Relaxed structures: Ir(111) on SiO2(001) (α-cristobalite structure)

The metal film is strained to fit the substrate, and the learned potential PET-MAD placed it. DFT then relaxed the substrate's upper half and the film's two nearest planes, with the rest of the film rigid.

The substrate's slab alone (64 O and 32 Si atoms), relaxed in r2SCAN+rVV10:
96
Lattice="4.8969 0 0 0 19.5878 0 0 0 32.209" pbc="T T F"
O 1.147 1.602 5.5
O 1.147 6.499 5.5
O 1.147 11.396 5.5
O 1.147 16.293 5.5
Si 1.541 2.886 6.191
Si 1.541 7.783 6.191
Si 1.541 12.68 6.191
Si 1.541 17.577 6.191
O 3.012 3.51 6.319
O 3.012 8.407 6.319
O 3.012 13.304 6.319
O 3.012 18.201 6.319
O 0.602 3.776 7.143
O 0.602 8.673 7.143
O 0.602 13.57 7.143
O 0.602 18.467 7.143
Si 3.949 3.969 7.555
Si 3.949 8.866 7.555
Si 3.949 13.763 7.555
Si 3.949 18.66 7.555
O 3.718 0.605 7.981
O 3.718 5.502 7.981
O 3.718 10.399 7.981
O 3.718 15.296 7.981
O 3.603 3.058 8.854
O 3.603 7.955 8.854
O 3.603 12.852 8.854
O 3.603 17.749 8.854
Si 3.369 1.516 9.265
Si 3.369 6.412 9.265
Si 3.369 11.309 9.265
Si 3.369 16.206 9.265
O 1.819 1.313 9.672
O 1.819 6.21 9.672
O 1.819 11.107 9.672
O 1.819 16.003 9.672
O 4.269 1.137 10.552
O 4.269 6.034 10.552
O 4.269 10.931 10.552
O 4.269 15.828 10.552
Si 0.919 0.921 10.955
Si 0.919 5.818 10.955
Si 0.919 10.715 10.955
Si 0.919 15.612 10.955
O 1.147 4.272 11.357
O 1.147 9.169 11.357
O 1.147 14.066 11.357
O 1.147 18.963 11.357
O 1.288 1.82 12.245
O 1.28 6.716 12.247
O 1.308 11.628 12.235
O 1.296 16.513 12.24
Si 1.506 3.365 12.641
Si 1.52 8.264 12.638
Si 1.573 18.051 12.613
Si 1.5 13.18 12.672
O 3.14 18.259 12.941
O 3.072 8.455 13.037
O 3.049 3.591 13.051
O 3.016 13.449 13.146
O 0.601 3.718 13.937
O 0.624 8.654 13.927
O 0.566 13.536 13.93
O 0.7 18.483 13.906
Si 4.021 18.654 14.231
Si 3.949 3.939 14.34
Si 3.965 8.843 14.322
Si 3.951 13.802 14.427
O 3.782 0.644 14.585
O 3.71 10.38 14.733
O 3.749 5.475 14.775
O 3.784 15.321 14.904
O 3.637 17.848 15.548
O 3.549 3.007 15.61
O 3.617 7.93 15.608
O 3.626 12.815 15.674
Si 3.381 1.447 15.924
Si 3.405 11.278 16.05
Si 3.383 6.406 16.056
Si 3.449 16.321 16.156
O 1.864 1.091 16.375
O 1.834 6.195 16.45
O 1.869 11.082 16.525
O 1.91 16.157 16.534
Si 0.809 0.178 17.108
O 4.31 0.922 17.161
Si 0.872 5.268 17.333
O 4.318 5.95 17.296
Si 0.91 10.087 17.338
O 4.353 10.754 17.26
O 4.435 16.189 17.39
O 1.061 18.358 17.625
O 1.217 3.897 17.871
O 1.281 8.745 17.924
Si 1.049 16.58 17.896
O 1.569 16.271 19.284

The substrate's slab alone (64 O and 32 Si atoms), relaxed in r2SCAN+rVV10:
96
Lattice="4.8969 0 0 0 19.5878 0 0 0 32.209" pbc="T T F"
O 1.147 1.602 5.5
O 1.147 6.499 5.5
O 1.147 11.396 5.5
O 1.147 16.293 5.5
Si 1.541 2.886 6.191
Si 1.541 7.783 6.191
Si 1.541 12.68 6.191
Si 1.541 17.577 6.191
O 3.012 3.51 6.319
O 3.012 8.407 6.319
O 3.012 13.304 6.319
O 3.012 18.201 6.319
O 0.602 3.776 7.143
O 0.602 8.673 7.143
O 0.602 13.57 7.143
O 0.602 18.467 7.143
Si 3.949 3.969 7.555
Si 3.949 8.866 7.555
Si 3.949 13.763 7.555
Si 3.949 18.66 7.555
O 3.718 0.605 7.981
O 3.718 5.502 7.981
O 3.718 10.399 7.981
O 3.718 15.296 7.981
O 3.603 3.058 8.854
O 3.603 7.955 8.854
O 3.603 12.852 8.854
O 3.603 17.749 8.854
Si 3.369 1.516 9.265
Si 3.369 6.412 9.265
Si 3.369 11.309 9.265
Si 3.369 16.206 9.265
O 1.819 1.313 9.672
O 1.819 6.21 9.672
O 1.819 11.107 9.672
O 1.819 16.003 9.672
O 4.269 1.137 10.552
O 4.269 6.034 10.552
O 4.269 10.931 10.552
O 4.269 15.828 10.552
Si 0.919 0.921 10.955
Si 0.919 5.818 10.955
Si 0.919 10.715 10.955
Si 0.919 15.612 10.955
O 1.147 4.272 11.357
O 1.147 9.169 11.357
O 1.147 14.066 11.357
O 1.147 18.963 11.357
O 1.301 1.824 12.239
O 1.301 6.721 12.239
O 1.301 11.618 12.239
O 1.301 16.515 12.239
Si 1.528 3.37 12.64
Si 1.528 8.267 12.64
Si 1.528 13.164 12.64
Si 1.528 18.061 12.64
O 3.076 3.586 13.044
O 3.076 8.483 13.044
O 3.076 13.38 13.044
O 3.076 18.276 13.044
O 0.629 3.761 13.924
O 0.629 8.658 13.924
O 0.629 13.555 13.924
O 0.629 18.452 13.924
Si 3.975 3.964 14.33
Si 3.975 8.861 14.33
Si 3.975 13.758 14.33
Si 3.975 18.655 14.33
O 3.74 0.611 14.741
O 3.74 5.507 14.741
O 3.74 10.405 14.741
O 3.74 15.301 14.741
O 3.627 3.055 15.615
O 3.627 7.951 15.615
O 3.627 12.848 15.615
O 3.627 17.745 15.615
Si 3.396 1.52 16.041
Si 3.396 6.417 16.041
Si 3.396 11.314 16.041
Si 3.396 16.21 16.041
O 1.848 1.327 16.454
O 1.848 6.224 16.454
O 1.848 11.121 16.454
O 1.848 16.018 16.454
O 4.334 1.06 17.275
O 4.334 5.957 17.275
O 4.334 10.854 17.275
O 4.334 15.751 17.275
Si 0.907 0.433 17.401
Si 0.907 5.33 17.401
Si 0.907 10.227 17.401
Si 0.907 15.124 17.401
O 1.299 4.039 18.086
O 1.299 8.936 18.086
O 1.299 13.833 18.086
O 1.299 18.73 18.086

The strained film alone (56 Ir atoms), relaxed in r2SCAN+rVV10:
56
Lattice="4.8969 0 0 0 19.5878 0 0 0 32.209" pbc="T T F"
Ir 0.94 0.658 20.531
Ir 3.389 2.057 20.531
Ir 0.94 3.456 20.531
Ir 3.389 4.855 20.531
Ir 0.94 6.254 20.531
Ir 3.389 7.653 20.531
Ir 0.94 9.053 20.531
Ir 3.389 10.452 20.531
Ir 0.94 11.851 20.531
Ir 3.389 13.25 20.531
Ir 0.94 14.649 20.531
Ir 3.389 16.048 20.531
Ir 0.94 17.447 20.531
Ir 3.389 18.846 20.531
Ir 2.569 0.658 22.655
Ir 0.12 2.057 22.655
Ir 2.569 3.456 22.655
Ir 0.12 4.855 22.655
Ir 2.569 6.254 22.655
Ir 0.12 7.653 22.655
Ir 2.569 9.053 22.655
Ir 0.12 10.452 22.655
Ir 2.569 11.851 22.655
Ir 0.12 13.25 22.655
Ir 2.569 14.649 22.655
Ir 0.12 16.048 22.655
Ir 2.569 17.447 22.655
Ir 0.12 18.846 22.655
Ir 4.199 0.658 24.781
Ir 1.75 2.057 24.781
Ir 4.199 3.456 24.781
Ir 1.75 4.855 24.781
Ir 4.199 6.254 24.781
Ir 1.75 7.654 24.781
Ir 4.199 9.053 24.781
Ir 1.75 10.452 24.781
Ir 4.199 11.851 24.781
Ir 1.75 13.25 24.781
Ir 4.199 14.649 24.781
Ir 1.75 16.048 24.781
Ir 4.199 17.447 24.781
Ir 1.75 18.846 24.781
Ir 0.934 0.658 26.995
Ir 3.382 2.057 26.995
Ir 0.934 3.456 26.995
Ir 3.382 4.855 26.995
Ir 0.934 6.254 26.995
Ir 3.382 7.654 26.995
Ir 0.934 9.053 26.995
Ir 3.382 10.452 26.995
Ir 0.934 11.851 26.995
Ir 3.382 13.25 26.995
Ir 0.934 14.649 26.995
Ir 3.382 16.048 26.995
Ir 0.934 17.447 26.995
Ir 3.382 18.846 26.995
